Relaxed structures from a DFT study of these cases:
- trimethylgallium adsorbed on amorphous Al2O3 with 7.2 OH per nm²
- the reaction O-H* + GaMe3 → O-GaMe2* + CH4 (GaMe3 = trimethylgallium) on amorphous Al2O3 with 7.2 OH per nm²
- the reaction GaMe3 → GaMe2* + Me* (GaMe3 = trimethylgallium) on amorphous Al2O3 with 7.2 OH per nm²

They can include metastable forms and reference structures, such as a clean host or a free molecule. Learned potentials proposed many of the starting structures, and made any amorphous part.

A slab (Al36C3GaH23O61), relaxed in r2SCAN+rVV10 with the first 52 atoms held:
124
Lattice="10.3634 0 0 -0.0736 10.699 0 0 0 32.5" pbc="T T F"
H 0.559 4.656 6
H 9.607 0.713 6.198
H 5.632 10.403 6.731
O 0.467 5.129 6.828
O 9.748 10.666 6.761
H 9.216 6.821 7.071
O 5.081 10.394 7.52
H 5.85 3.325 7.611
H 1.074 0.032 7.696
O 8.667 6.339 7.703
O 9.895 2.857 7.856
O 7.309 9.059 7.923
O 7.394 1.112 8.008
O 5.21 2.731 8.013
O 2.407 3.369 8.13
Al 9.449 4.684 8.081
Al 1.776 5.05 8.104
O 2.843 6.349 8.106
Al 8.641 10.293 8.097
O 1.708 0.529 8.281
Al 1.059 2.227 8.485
Al 5.694 1.061 8.626
O 7.882 4.029 8.639
O 9.609 8.793 8.656
Al 8.473 2.212 8.85
Al 5.698 9.097 8.78
Al 8.071 7.672 8.858
O 3.776 9.044 9.201
Al 3.864 3.176 9.336
O 0.419 4.942 9.326
O 9.387 0.712 9.424
Al 3.141 7.388 9.432
O 4.031 1.361 9.509
O 6.329 7.542 9.528
Al 2.936 10.63 9.5
O 5.972 10.427 9.972
Al 6.879 4.149 10.114
O 0.801 2.328 10.245
O 5.134 4.168 10.174
Al 10.305 8.272 10.16
O 1.593 7.613 10.329
O 9.011 7.104 10.36
O 7.605 2.534 10.503
O 2.728 4.054 10.619
Al 0.226 0.58 10.739
O 4.096 6.629 10.674
Al 0.954 4.024 10.782
O 1.936 10.629 10.955
O 7.274 5.504 11.122
Al 5.875 6.843 11.183
O 9.971 9.604 11.252
Al 4.009 4.947 11.604
Al 5.885 10.119 11.637
Al 8.893 5.931 11.705
O 10.066 4.555 11.958
Al 8.007 1.815 12.09
Al 1.99 7.28 12.078
O 9.726 1.308 12.212
O 6.367 8.449 12.189
O 4.386 10.55 12.48
O 6.879 0.551 12.578
O 2.47 5.652 12.561
O 5.235 5.969 12.617
O 0.28 7.435 12.675
Al 2.555 10.4 12.699
O 4.479 3.603 12.815
Al 10.101 9.14 12.902
O 2.753 8.527 13.063
O 7.607 3.11 13.187
O 2.287 1.457 13.289
O 8.623 5.933 13.512
O 0.893 10.239 13.527
Al 0.381 1.223 13.721
Al 3.499 2.547 13.813
Al 6.006 3.348 13.8
Al 9.696 4.358 13.83
Al 7.066 8.516 13.868
Al 5.345 0.236 14.028
O 8.816 8.624 13.955
Al 2.251 5.408 14.291
Al 5.136 6.153 14.32
O 0.181 2.883 14.367
O 5.064 1.915 14.493
Al 9.952 7.057 14.467
O 0.552 5.526 14.56
O 2.579 3.731 14.805
O 6.492 7.153 14.795
O 6.599 9.99 14.779
H 1.64 3.352 14.886
O 6.032 4.727 14.929
O 3.494 6.554 14.874
Al 2.857 8.355 14.94
O 3.812 10.049 14.853
O 9.45 0.817 14.995
Al 7.643 5.646 15.1
O 0.99 8.057 15.181
O 8.632 4.168 15.361
Al 9.2 2.508 15.725
Al 8.021 10.627 15.689
H 3.699 10.313 15.785
O 8.85 6.766 15.943
H 2.112 0.925 16.141
H 0.847 8.372 16.083
O 7.623 1.585 16.299
H 8.553 7.617 16.343
O 3.065 8.595 16.678
O 8.357 9.353 16.81
H 6.931 1.877 16.894
H 3.196 2.146 16.86
C 2.563 1.283 17.075
O 10.116 2.683 17.239
H 3.016 7.856 17.283
H 3.181 0.471 17.472
H 10.147 3.596 17.54
H 8.853 9.549 17.61
H 0.257 9.919 18.279
Ga 1.125 1.67 18.396
C 0.109 0.057 18.949
H 9.396 0.256 18.963
H 1.8 4.027 19.217
C 1.445 3.114 19.705
H 0.311 10.438 19.958
H 0.543 3.362 20.271
H 2.209 2.824 20.43

A slab (Al36C3GaH23O61), relaxed in r2SCAN+rVV10 with the first 52 atoms held:
124
Lattice="10.3634 0 0 -0.0736 10.699 0 0 0 32.5" pbc="T T F"
H 0.559 4.656 6
H 9.607 0.713 6.198
H 5.632 10.403 6.731
O 0.467 5.129 6.828
O 9.748 10.666 6.761
H 9.216 6.821 7.071
O 5.081 10.394 7.52
H 5.85 3.325 7.611
H 1.074 0.032 7.696
O 8.667 6.339 7.703
O 9.895 2.857 7.856
O 7.309 9.059 7.923
O 7.394 1.112 8.008
O 5.21 2.731 8.013
O 2.407 3.369 8.13
Al 9.449 4.684 8.081
Al 1.776 5.05 8.104
O 2.843 6.349 8.106
Al 8.641 10.293 8.097
O 1.708 0.529 8.281
Al 1.059 2.227 8.485
Al 5.694 1.061 8.626
O 7.882 4.029 8.639
O 9.609 8.793 8.656
Al 8.473 2.212 8.85
Al 5.698 9.097 8.78
Al 8.071 7.672 8.858
O 3.776 9.044 9.201
Al 3.864 3.176 9.336
O 0.419 4.942 9.326
O 9.387 0.712 9.424
Al 3.141 7.388 9.432
O 4.031 1.361 9.509
O 6.329 7.542 9.528
Al 2.936 10.63 9.5
O 5.972 10.427 9.972
Al 6.879 4.149 10.114
O 0.801 2.328 10.245
O 5.134 4.168 10.174
Al 10.305 8.272 10.16
O 1.593 7.613 10.329
O 9.011 7.104 10.36
O 7.605 2.534 10.503
O 2.728 4.054 10.619
Al 0.226 0.58 10.739
O 4.096 6.629 10.674
Al 0.954 4.024 10.782
O 1.936 10.629 10.955
O 7.274 5.504 11.122
Al 5.875 6.843 11.183
O 9.971 9.604 11.252
Al 4.009 4.947 11.604
Al 5.89 10.118 11.641
Al 8.887 5.931 11.701
O 10.06 4.555 11.955
Al 8.012 1.817 12.09
Al 1.995 7.271 12.084
O 9.74 1.323 12.213
O 6.375 8.446 12.19
O 4.387 10.525 12.498
O 6.889 0.549 12.575
O 2.476 5.65 12.565
O 5.237 5.97 12.616
O 0.288 7.442 12.687
Al 2.548 10.403 12.695
O 4.511 3.574 12.771
Al 10.09 9.136 12.896
O 2.749 8.533 13.067
O 7.623 3.12 13.179
O 2.302 1.433 13.317
O 8.623 5.939 13.51
O 0.875 10.229 13.543
Al 0.385 1.21 13.721
Al 3.485 2.593 13.827
Al 6.009 3.331 13.786
Al 9.688 4.379 13.817
Al 7.065 8.508 13.872
Al 5.328 0.234 14.036
O 8.816 8.627 13.96
O 0.304 2.924 14.323
Al 2.273 5.348 14.307
Al 5.14 6.131 14.319
O 5.058 1.908 14.488
O 0.559 5.532 14.546
Al 9.978 7.063 14.475
H 1.238 3.247 14.662
O 2.629 3.739 14.805
O 6.491 7.145 14.802
O 6.585 9.984 14.779
O 9.386 0.93 14.941
O 6.055 4.714 14.918
O 3.502 6.558 14.864
Al 2.876 8.33 14.92
O 3.801 10.015 14.912
Al 7.651 5.641 15.094
O 1.027 8.067 15.227
O 8.66 4.152 15.339
Al 8.004 10.667 15.658
H 3.813 10.292 15.847
Al 9.13 2.52 15.876
O 8.86 6.764 15.94
H 0.826 8.41 16.109
O 7.555 1.582 16.328
H 8.559 7.612 16.337
O 3.216 8.375 16.72
O 8.409 9.415 16.781
H 4.038 1.214 17.006
H 6.875 1.772 16.978
H 0.796 10.385 16.964
H 3.318 7.505 17.113
O 10.12 2.495 17.271
H 5.301 0.015 17.425
H 9.086 9.621 17.435
H 0.168 3.293 17.598
C 4.35 0.463 17.738
C 1.024 10.039 17.978
H 0.511 9.088 18.176
Ga 2.967 9.727 18.246
H 0.685 0.093 18.652
H 4.551 1.008 18.665
H 4.587 8.325 19.684
H 2.941 7.691 19.836
C 3.535 8.607 19.765
H 3.413 9.138 20.712

A slab (Al36C3GaH23O61), relaxed in r2SCAN+rVV10 with the first 52 atoms held:
124
Lattice="10.3634 0 0 -0.0736 10.699 0 0 0 32.5" pbc="T T F"
H 0.559 4.656 6
H 9.607 0.713 6.198
H 5.632 10.403 6.731
O 0.467 5.129 6.828
O 9.748 10.666 6.761
H 9.216 6.821 7.071
O 5.081 10.394 7.52
H 5.85 3.325 7.611
H 1.074 0.032 7.696
O 8.667 6.339 7.703
O 9.895 2.857 7.856
O 7.309 9.059 7.923
O 7.394 1.112 8.008
O 5.21 2.731 8.013
O 2.407 3.369 8.13
Al 9.449 4.684 8.081
Al 1.776 5.05 8.104
O 2.843 6.349 8.106
Al 8.641 10.293 8.097
O 1.708 0.529 8.281
Al 1.059 2.227 8.485
Al 5.694 1.061 8.626
O 7.882 4.029 8.639
O 9.609 8.793 8.656
Al 8.473 2.212 8.85
Al 5.698 9.097 8.78
Al 8.071 7.672 8.858
O 3.776 9.044 9.201
Al 3.864 3.176 9.336
O 0.419 4.942 9.326
O 9.387 0.712 9.424
Al 3.141 7.388 9.432
O 4.031 1.361 9.509
O 6.329 7.542 9.528
Al 2.936 10.63 9.5
O 5.972 10.427 9.972
Al 6.879 4.149 10.114
O 0.801 2.328 10.245
O 5.134 4.168 10.174
Al 10.305 8.272 10.16
O 1.593 7.613 10.329
O 9.011 7.104 10.36
O 7.605 2.534 10.503
O 2.728 4.054 10.619
Al 0.226 0.58 10.739
O 4.096 6.629 10.674
Al 0.954 4.024 10.782
O 1.936 10.629 10.955
O 7.274 5.504 11.122
Al 5.875 6.843 11.183
O 9.971 9.604 11.252
Al 4.009 4.947 11.604
Al 5.882 10.117 11.64
Al 8.89 5.926 11.707
O 10.074 4.562 11.961
Al 8.002 1.817 12.094
Al 1.996 7.28 12.08
O 9.722 1.31 12.202
O 6.37 8.449 12.193
O 4.378 10.535 12.495
O 6.867 0.554 12.583
O 2.476 5.651 12.562
O 5.237 5.973 12.615
O 0.3 7.453 12.693
Al 2.543 10.405 12.694
O 4.485 3.612 12.817
Al 10.095 9.15 12.901
O 2.764 8.528 13.069
O 7.595 3.118 13.176
O 2.29 1.45 13.288
O 8.637 5.94 13.515
O 0.888 10.243 13.532
Al 0.359 1.229 13.722
Al 3.494 2.554 13.794
Al 6.009 3.337 13.817
Al 9.713 4.364 13.842
Al 7.073 8.516 13.874
Al 5.342 0.235 14.029
O 8.822 8.622 13.955
Al 2.262 5.388 14.291
Al 5.154 6.142 14.316
O 0.214 2.895 14.358
O 5.041 1.908 14.489
Al 9.973 7.073 14.474
O 0.57 5.544 14.565
H 1.61 3.336 14.847
O 2.572 3.711 14.809
O 6.499 7.15 14.8
O 6.58 9.982 14.784
O 9.401 0.843 14.945
O 6.045 4.724 14.935
O 3.507 6.54 14.869
Al 2.879 8.341 14.919
O 3.79 10.032 14.903
Al 7.663 5.645 15.105
O 1.037 8.076 15.226
O 8.655 4.173 15.357
Al 7.989 10.676 15.686
Al 9.223 2.517 15.78
H 3.792 10.319 15.835
O 8.864 6.786 15.944
H 0.834 8.413 16.11
O 7.563 1.627 16.254
H 8.552 7.633 16.338
O 3.243 8.377 16.71
O 8.341 9.416 16.82
H 6.94 1.867 16.942
H 3.847 1.251 16.998
H 0.722 10.343 17.003
H 3.325 7.509 17.11
O 10.151 2.442 17.23
H 5.199 0.153 17.409
H 9.034 9.6 17.463
C 4.218 0.524 17.728
H -0.007 3.239 17.716
C 0.972 9.942 17.991
H 0.492 8.964 18.138
Ga 2.928 9.715 18.243
H 4.386 1.087 18.651
H 0.538 10.637 18.713
H 4.615 8.355 19.639
C 3.559 8.612 19.748
H 2.989 7.683 19.837
H 3.451 9.141 20.698

A slab (Al36C3GaH23O61), relaxed in r2SCAN+rVV10 with the first 52 atoms held:
124
Lattice="10.3634 0 0 -0.0736 10.699 0 0 0 32.5" pbc="T T F"
H 0.559 4.656 6
H 9.607 0.713 6.198
H 5.632 10.403 6.731
O 0.467 5.129 6.828
O 9.748 10.666 6.761
H 9.216 6.821 7.071
O 5.081 10.394 7.52
H 5.85 3.325 7.611
H 1.074 0.032 7.696
O 8.667 6.339 7.703
O 9.895 2.857 7.856
O 7.309 9.059 7.923
O 7.394 1.112 8.008
O 5.21 2.731 8.013
O 2.407 3.369 8.13
Al 9.449 4.684 8.081
Al 1.776 5.05 8.104
O 2.843 6.349 8.106
Al 8.641 10.293 8.097
O 1.708 0.529 8.281
Al 1.059 2.227 8.485
Al 5.694 1.061 8.626
O 7.882 4.029 8.639
O 9.609 8.793 8.656
Al 8.473 2.212 8.85
Al 5.698 9.097 8.78
Al 8.071 7.672 8.858
O 3.776 9.044 9.201
Al 3.864 3.176 9.336
O 0.419 4.942 9.326
O 9.387 0.712 9.424
Al 3.141 7.388 9.432
O 4.031 1.361 9.509
O 6.329 7.542 9.528
Al 2.936 10.63 9.5
O 5.972 10.427 9.972
Al 6.879 4.149 10.114
O 0.801 2.328 10.245
O 5.134 4.168 10.174
Al 10.305 8.272 10.16
O 1.593 7.613 10.329
O 9.011 7.104 10.36
O 7.605 2.534 10.503
O 2.728 4.054 10.619
Al 0.226 0.58 10.739
O 4.096 6.629 10.674
Al 0.954 4.024 10.782
O 1.936 10.629 10.955
O 7.274 5.504 11.122
Al 5.875 6.843 11.183
O 9.971 9.604 11.252
Al 4.009 4.947 11.604
Al 5.903 10.114 11.636
Al 8.887 5.931 11.7
O 10.061 4.555 11.961
Al 8.012 1.819 12.09
Al 1.985 7.268 12.08
O 9.742 1.332 12.212
O 6.384 8.44 12.184
O 4.399 10.525 12.473
O 6.899 0.543 12.578
O 2.47 5.649 12.565
O 5.232 5.975 12.621
O 0.274 7.445 12.688
Al 2.563 10.406 12.712
O 4.506 3.576 12.767
Al 10.091 9.144 12.901
O 2.74 8.526 13.056
O 7.604 3.122 13.171
O 2.294 1.453 13.292
O 8.621 5.946 13.51
O 0.876 10.238 13.549
Al 0.391 1.224 13.718
Al 3.477 2.602 13.821
Al 5.996 3.337 13.784
Al 9.692 4.378 13.823
Al 7.059 8.502 13.865
Al 5.325 0.243 14.02
O 8.811 8.656 13.981
Al 2.271 5.359 14.308
Al 5.125 6.141 14.324
O 0.312 2.929 14.35
O 5.047 1.911 14.487
Al 9.967 7.06 14.474
O 0.558 5.537 14.551
H 1.247 3.254 14.675
O 2.638 3.754 14.809
O 6.485 7.145 14.801
O 6.565 9.973 14.773
O 3.708 10.082 14.823
O 9.364 0.949 14.913
O 6.037 4.719 14.919
O 3.485 6.582 14.87
Al 2.85 8.353 14.91
Al 7.638 5.635 15.086
O 1 8.079 15.225
O 8.638 4.14 15.318
H 3.445 10.543 15.645
Al 8.022 10.636 15.623
Al 9.081 2.512 15.888
O 8.853 6.747 15.936
H 0.739 8.518 16.045
H 1.492 0.238 16.248
O 7.548 1.521 16.348
H 8.573 7.594 16.346
H 2.776 1.452 16.463
O 3.194 8.47 16.699
O 8.554 9.398 16.728
C 2.197 0.67 16.97
H 6.94 1.644 17.08
H 3.105 7.639 17.171
H 5.573 10.334 17.225
O 9.927 2.569 17.376
H 0.182 3.277 17.549
H 1.564 1.2 17.685
H 8.611 9.611 17.661
Ga 3.169 10.026 18.037
C 5.099 10.469 18.202
H 5.299 0.811 18.519
H 5.627 9.834 18.916
H 1.194 8.826 19.187
C 2.19 9.148 19.505
H 2.723 8.271 19.881
H 2.055 9.828 20.349

A slab (Al36C3GaH23O61), relaxed in r2SCAN+rVV10 with the first 52 atoms held:
124
Lattice="10.3634 0 0 -0.0736 10.699 0 0 0 32.5" pbc="T T F"
H 0.559 4.656 6
H 9.607 0.713 6.198
H 5.632 10.403 6.731
O 0.467 5.129 6.828
O 9.748 10.666 6.761
H 9.216 6.821 7.071
O 5.081 10.394 7.52
H 5.85 3.325 7.611
H 1.074 0.032 7.696
O 8.667 6.339 7.703
O 9.895 2.857 7.856
O 7.309 9.059 7.923
O 7.394 1.112 8.008
O 5.21 2.731 8.013
O 2.407 3.369 8.13
Al 9.449 4.684 8.081
Al 1.776 5.05 8.104
O 2.843 6.349 8.106
Al 8.641 10.293 8.097
O 1.708 0.529 8.281
Al 1.059 2.227 8.485
Al 5.694 1.061 8.626
O 7.882 4.029 8.639
O 9.609 8.793 8.656
Al 8.473 2.212 8.85
Al 5.698 9.097 8.78
Al 8.071 7.672 8.858
O 3.776 9.044 9.201
Al 3.864 3.176 9.336
O 0.419 4.942 9.326
O 9.387 0.712 9.424
Al 3.141 7.388 9.432
O 4.031 1.361 9.509
O 6.329 7.542 9.528
Al 2.936 10.63 9.5
O 5.972 10.427 9.972
Al 6.879 4.149 10.114
O 0.801 2.328 10.245
O 5.134 4.168 10.174
Al 10.305 8.272 10.16
O 1.593 7.613 10.329
O 9.011 7.104 10.36
O 7.605 2.534 10.503
O 2.728 4.054 10.619
Al 0.226 0.58 10.739
O 4.096 6.629 10.674
Al 0.954 4.024 10.782
O 1.936 10.629 10.955
O 7.274 5.504 11.122
Al 5.875 6.843 11.183
O 9.971 9.604 11.252
Al 4.009 4.947 11.604
Al 5.881 10.115 11.64
Al 8.889 5.925 11.707
O 10.075 4.562 11.959
Al 8.001 1.817 12.094
Al 1.998 7.28 12.081
O 9.722 1.309 12.203
O 6.371 8.45 12.195
O 4.38 10.537 12.499
O 6.867 0.551 12.584
O 2.481 5.653 12.567
O 5.238 5.974 12.616
O 0.302 7.456 12.692
Al 2.544 10.407 12.69
O 4.485 3.611 12.817
Al 10.096 9.152 12.901
O 2.763 8.531 13.07
O 7.59 3.118 13.169
O 2.298 1.447 13.294
O 8.638 5.941 13.513
O 0.891 10.245 13.53
Al 0.364 1.232 13.721
Al 3.498 2.555 13.8
Al 6.009 3.343 13.814
Al 9.721 4.364 13.842
Al 7.077 8.518 13.877
Al 5.355 0.238 14.027
O 8.825 8.624 13.956
Al 2.266 5.391 14.297
Al 5.159 6.146 14.317
O 0.222 2.896 14.353
O 5.049 1.909 14.492
Al 9.973 7.07 14.467
O 0.573 5.546 14.558
O 2.585 3.716 14.817
O 6.503 7.153 14.803
O 6.596 9.99 14.79
H 1.628 3.343 14.878
O 6.047 4.727 14.935
O 3.512 6.549 14.874
Al 2.88 8.343 14.92
O 3.824 10.01 14.917
O 9.415 0.844 14.951
Al 7.669 5.639 15.107
O 1.036 8.076 15.221
O 8.658 4.166 15.346
Al 8.005 10.678 15.691
Al 9.254 2.529 15.794
O 8.87 6.783 15.939
H 3.854 10.274 15.854
H 0.858 8.327 16.137
O 7.609 1.62 16.303
H 8.558 7.626 16.338
O 3.192 8.378 16.727
O 8.361 9.415 16.823
H 3.977 1.214 17.026
H 6.959 1.871 16.962
H 3.293 7.509 17.121
H 0.759 10.458 17.109
O 10.22 2.625 17.212
H 5.284 0.06 17.425
H 9.027 9.593 17.494
H 0.069 1.858 17.74
C 4.323 0.472 17.752
C 1.027 10.051 18.09
H 0.495 9.105 18.253
Ga 2.981 9.71 18.273
H 4.522 1.025 18.675
H 0.747 0.048 18.857
H 4.618 8.27 19.648
H 2.969 7.653 19.833
C 3.572 8.563 19.76
H 3.481 9.081 20.717

A slab (Al36C3GaH23O61), relaxed in r2SCAN+rVV10 with the first 52 atoms held:
124
Lattice="10.3634 0 0 -0.0736 10.699 0 0 0 32.5" pbc="T T F"
H 0.559 4.656 6
H 9.607 0.713 6.198
H 5.632 10.403 6.731
O 0.467 5.129 6.828
O 9.748 10.666 6.761
H 9.216 6.821 7.071
O 5.081 10.394 7.52
H 5.85 3.325 7.611
H 1.074 0.032 7.696
O 8.667 6.339 7.703
O 9.895 2.857 7.856
O 7.309 9.059 7.923
O 7.394 1.112 8.008
O 5.21 2.731 8.013
O 2.407 3.369 8.13
Al 9.449 4.684 8.081
Al 1.776 5.05 8.104
O 2.843 6.349 8.106
Al 8.641 10.293 8.097
O 1.708 0.529 8.281
Al 1.059 2.227 8.485
Al 5.694 1.061 8.626
O 7.882 4.029 8.639
O 9.609 8.793 8.656
Al 8.473 2.212 8.85
Al 5.698 9.097 8.78
Al 8.071 7.672 8.858
O 3.776 9.044 9.201
Al 3.864 3.176 9.336
O 0.419 4.942 9.326
O 9.387 0.712 9.424
Al 3.141 7.388 9.432
O 4.031 1.361 9.509
O 6.329 7.542 9.528
Al 2.936 10.63 9.5
O 5.972 10.427 9.972
Al 6.879 4.149 10.114
O 0.801 2.328 10.245
O 5.134 4.168 10.174
Al 10.305 8.272 10.16
O 1.593 7.613 10.329
O 9.011 7.104 10.36
O 7.605 2.534 10.503
O 2.728 4.054 10.619
Al 0.226 0.58 10.739
O 4.096 6.629 10.674
Al 0.954 4.024 10.782
O 1.936 10.629 10.955
O 7.274 5.504 11.122
Al 5.875 6.843 11.183
O 9.971 9.604 11.252
Al 4.009 4.947 11.604
Al 5.895 10.115 11.637
Al 8.888 5.93 11.7
O 10.062 4.552 11.961
Al 8.01 1.818 12.092
Al 1.99 7.27 12.08
O 9.74 1.328 12.218
O 6.378 8.444 12.188
O 4.392 10.53 12.478
O 6.892 0.545 12.578
O 2.474 5.652 12.568
O 5.236 5.971 12.617
O 0.282 7.445 12.686
Al 2.557 10.408 12.703
O 4.504 3.576 12.775
Al 10.091 9.143 12.898
O 2.743 8.53 13.055
O 7.607 3.116 13.179
O 2.293 1.448 13.297
O 8.623 5.944 13.508
O 0.877 10.235 13.545
Al 0.389 1.218 13.728
Al 3.475 2.597 13.831
Al 5.998 3.333 13.79
Al 9.694 4.38 13.823
Al 7.064 8.509 13.869
Al 5.333 0.24 14.021
O 8.814 8.638 13.965
Al 2.272 5.36 14.311
Al 5.135 6.137 14.319
O 0.304 2.925 14.363
O 5.047 1.907 14.492
O 0.557 5.535 14.549
Al 9.971 7.065 14.468
H 1.245 3.252 14.686
O 2.627 3.751 14.808
O 6.489 7.148 14.8
O 6.579 9.982 14.779
O 9.37 0.941 14.94
O 6.045 4.719 14.92
O 3.5 6.575 14.87
Al 2.861 8.343 14.905
O 3.767 10.038 14.851
Al 7.644 5.643 15.088
O 1.017 8.068 15.218
O 8.646 4.153 15.325
H 3.568 10.434 15.718
Al 8.004 10.659 15.656
Al 9.097 2.524 15.88
O 8.858 6.762 15.936
H 1.621 0.369 16.009
H 0.853 8.29 16.145
O 7.527 1.567 16.327
H 8.562 7.606 16.341
H 3.022 1.297 16.614
O 3.159 8.437 16.711
O 8.428 9.414 16.781
C 2.18 0.657 16.907
H 6.972 1.745 17.088
H 3.312 7.585 17.125
O 9.916 2.564 17.385
H 1.501 1.3 17.472
H 8.98 9.604 17.542
H 0.034 3.346 17.65
H 0.296 8.352 18.03
Ga 2.513 9.807 18.103
H 4.987 10.184 18.68
C 0.884 8.887 18.785
H 0.217 9.618 19.255
C 4.093 9.958 19.268
H 1.134 8.149 19.552
H 4.288 9.037 19.823
H 4.042 0.06 20.001

A slab (Al36H14O61), relaxed in r2SCAN+rVV10 with the first 52 atoms held:
111
Lattice="10.3634 0 0 -0.0736 10.699 0 0 0 32.5" pbc="T T F"
H 0.559 4.656 6
H 9.607 0.713 6.198
H 5.632 10.403 6.731
O 0.467 5.129 6.828
O 9.748 10.666 6.761
H 9.216 6.821 7.071
O 5.081 10.394 7.52
H 5.85 3.325 7.611
H 1.074 0.032 7.696
O 8.667 6.339 7.703
O 9.895 2.857 7.856
O 7.309 9.059 7.923
O 7.394 1.112 8.008
O 5.21 2.731 8.013
O 2.407 3.369 8.13
Al 9.449 4.684 8.081
Al 1.776 5.05 8.104
O 2.843 6.349 8.106
Al 8.641 10.293 8.097
O 1.708 0.529 8.281
Al 1.059 2.227 8.485
Al 5.694 1.061 8.626
O 7.882 4.029 8.639
O 9.609 8.793 8.656
Al 8.473 2.212 8.85
Al 5.698 9.097 8.78
Al 8.071 7.672 8.858
O 3.776 9.044 9.201
Al 3.864 3.176 9.336
O 0.419 4.942 9.326
O 9.387 0.712 9.424
Al 3.141 7.388 9.432
O 4.031 1.361 9.509
O 6.329 7.542 9.528
Al 2.936 10.63 9.5
O 5.972 10.427 9.972
Al 6.879 4.149 10.114
O 0.801 2.328 10.245
O 5.134 4.168 10.174
Al 10.305 8.272 10.16
O 1.593 7.613 10.329
O 9.011 7.104 10.36
O 7.605 2.534 10.503
O 2.728 4.054 10.619
Al 0.226 0.58 10.739
O 4.096 6.629 10.674
Al 0.954 4.024 10.782
O 1.936 10.629 10.955
O 7.274 5.504 11.122
Al 5.875 6.843 11.183
O 9.971 9.604 11.252
Al 4.009 4.947 11.604
Al 5.886 10.122 11.642
Al 8.892 5.934 11.701
O 10.055 4.546 11.953
Al 8.014 1.818 12.089
Al 1.986 7.267 12.083
O 9.743 1.331 12.209
O 6.372 8.449 12.192
O 4.387 10.533 12.5
O 6.888 0.553 12.576
O 2.475 5.649 12.568
O 5.234 5.972 12.621
O 0.263 7.419 12.66
Al 2.551 10.396 12.69
O 4.511 3.57 12.77
Al 10.094 9.121 12.898
O 2.729 8.533 13.063
O 7.629 3.124 13.178
O 2.306 1.428 13.32
O 8.61 5.925 13.512
O 0.875 10.226 13.534
Al 0.395 1.206 13.709
Al 3.491 2.587 13.831
Al 6.009 3.334 13.782
Al 9.672 4.359 13.81
Al 7.06 8.505 13.873
Al 5.343 0.233 14.043
O 8.812 8.617 13.962
O 0.302 2.914 14.343
Al 2.265 5.353 14.312
Al 5.126 6.141 14.325
O 5.069 1.911 14.495
O 0.546 5.511 14.534
Al 9.953 7.037 14.461
H 1.248 3.25 14.659
O 2.619 3.736 14.798
O 6.487 7.144 14.806
O 6.618 9.99 14.787
O 9.392 0.923 14.917
O 6.043 4.715 14.918
O 3.488 6.568 14.879
Al 2.841 8.335 14.935
O 3.881 9.989 14.904
Al 7.639 5.625 15.095
O 0.975 8.044 15.172
O 8.653 4.132 15.342
Al 8.045 10.649 15.653
Al 9.169 2.508 15.863
O 8.851 6.735 15.942
H 3.885 10.064 15.875
H 0.81 8.404 16.052
O 7.611 1.551 16.372
H 8.569 7.58 16.35
O 3.002 8.623 16.689
O 8.503 9.411 16.783
H 7.044 1.747 17.118
O 10.119 2.459 17.289
H 3.013 7.884 17.295
H 0.309 3.195 17.544
H 8.96 9.662 17.587

A slab (Al36C2GaH19O61), relaxed in r2SCAN+rVV10 with the first 52 atoms held:
119
Lattice="10.3634 0 0 -0.0736 10.699 0 0 0 32.5" pbc="T T F"
H 0.559 4.656 6
H 9.607 0.713 6.198
H 5.632 10.403 6.731
O 0.467 5.129 6.828
O 9.748 10.666 6.761
H 9.216 6.821 7.071
O 5.081 10.394 7.52
H 5.85 3.325 7.611
H 1.074 0.032 7.696
O 8.667 6.339 7.703
O 9.895 2.857 7.856
O 7.309 9.059 7.923
O 7.394 1.112 8.008
O 5.21 2.731 8.013
O 2.407 3.369 8.13
Al 9.449 4.684 8.081
Al 1.776 5.05 8.104
O 2.843 6.349 8.106
Al 8.641 10.293 8.097
O 1.708 0.529 8.281
Al 1.059 2.227 8.485
Al 5.694 1.061 8.626
O 7.882 4.029 8.639
O 9.609 8.793 8.656
Al 8.473 2.212 8.85
Al 5.698 9.097 8.78
Al 8.071 7.672 8.858
O 3.776 9.044 9.201
Al 3.864 3.176 9.336
O 0.419 4.942 9.326
O 9.387 0.712 9.424
Al 3.141 7.388 9.432
O 4.031 1.361 9.509
O 6.329 7.542 9.528
Al 2.936 10.63 9.5
O 5.972 10.427 9.972
Al 6.879 4.149 10.114
O 0.801 2.328 10.245
O 5.134 4.168 10.174
Al 10.305 8.272 10.16
O 1.593 7.613 10.329
O 9.011 7.104 10.36
O 7.605 2.534 10.503
O 2.728 4.054 10.619
Al 0.226 0.58 10.739
O 4.096 6.629 10.674
Al 0.954 4.024 10.782
O 1.936 10.629 10.955
O 7.274 5.504 11.122
Al 5.875 6.843 11.183
O 9.971 9.604 11.252
Al 4.009 4.947 11.604
Al 8.885 5.933 11.694
Al 5.938 10.137 11.67
O 10.065 4.561 11.965
Al 8.064 1.786 12.061
Al 1.975 7.269 12.08
O 9.813 1.376 12.203
O 6.337 8.412 12.178
O 7.214 0.347 12.457
O 2.456 5.644 12.559
O 5.228 5.948 12.611
O 4.434 10.542 12.582
O 0.265 7.459 12.698
Al 2.548 10.385 12.705
O 4.5 3.554 12.784
Al 10.051 9.156 12.896
O 2.748 8.522 13.054
O 7.575 3.027 13.187
O 2.295 1.425 13.321
O 8.628 5.955 13.502
O 0.864 10.219 13.552
Al 0.41 1.221 13.707
Al 3.468 2.588 13.829
Al 5.986 3.276 13.808
Al 9.722 4.405 13.818
Al 7.027 8.527 13.835
O 8.785 8.665 13.993
Al 5.063 0.123 14.272
Al 2.273 5.344 14.298
Al 5.127 6.123 14.309
O 0.307 2.933 14.357
O 5.002 1.87 14.536
Al 9.96 7.076 14.48
O 0.568 5.559 14.562
H 1.248 3.255 14.696
O 2.617 3.737 14.815
O 6.479 7.146 14.776
O 6.492 9.985 14.765
O 9.398 0.935 14.915
O 6.041 4.7 14.909
O 3.485 6.558 14.853
Al 2.849 8.313 14.913
O 3.592 10.016 15.036
Al 7.63 5.64 15.057
O 8.651 4.164 15.292
O 1.001 8.071 15.261
Al 7.974 10.676 15.548
Al 9.11 2.529 15.821
O 8.833 6.754 15.937
H 0.697 8.718 15.91
O 7.537 1.587 16.247
H 8.526 7.596 16.329
H 0.756 10.609 16.45
O 3.256 8.356 16.749
O 8.409 9.469 16.731
H 6.908 1.749 16.953
Ga 3.26 10.29 16.966
C 1.467 0.025 17.332
O 9.986 2.615 17.302
H 2.865 7.725 17.355
H 8.884 9.765 17.51
H 5.757 10.452 17.532
H 5.021 1.356 17.601
H 10.299 3.48 17.564
H 1.295 1.042 17.681
C 4.933 0.292 17.838
H 1.031 10.041 18.108
H 4.838 0.206 18.922
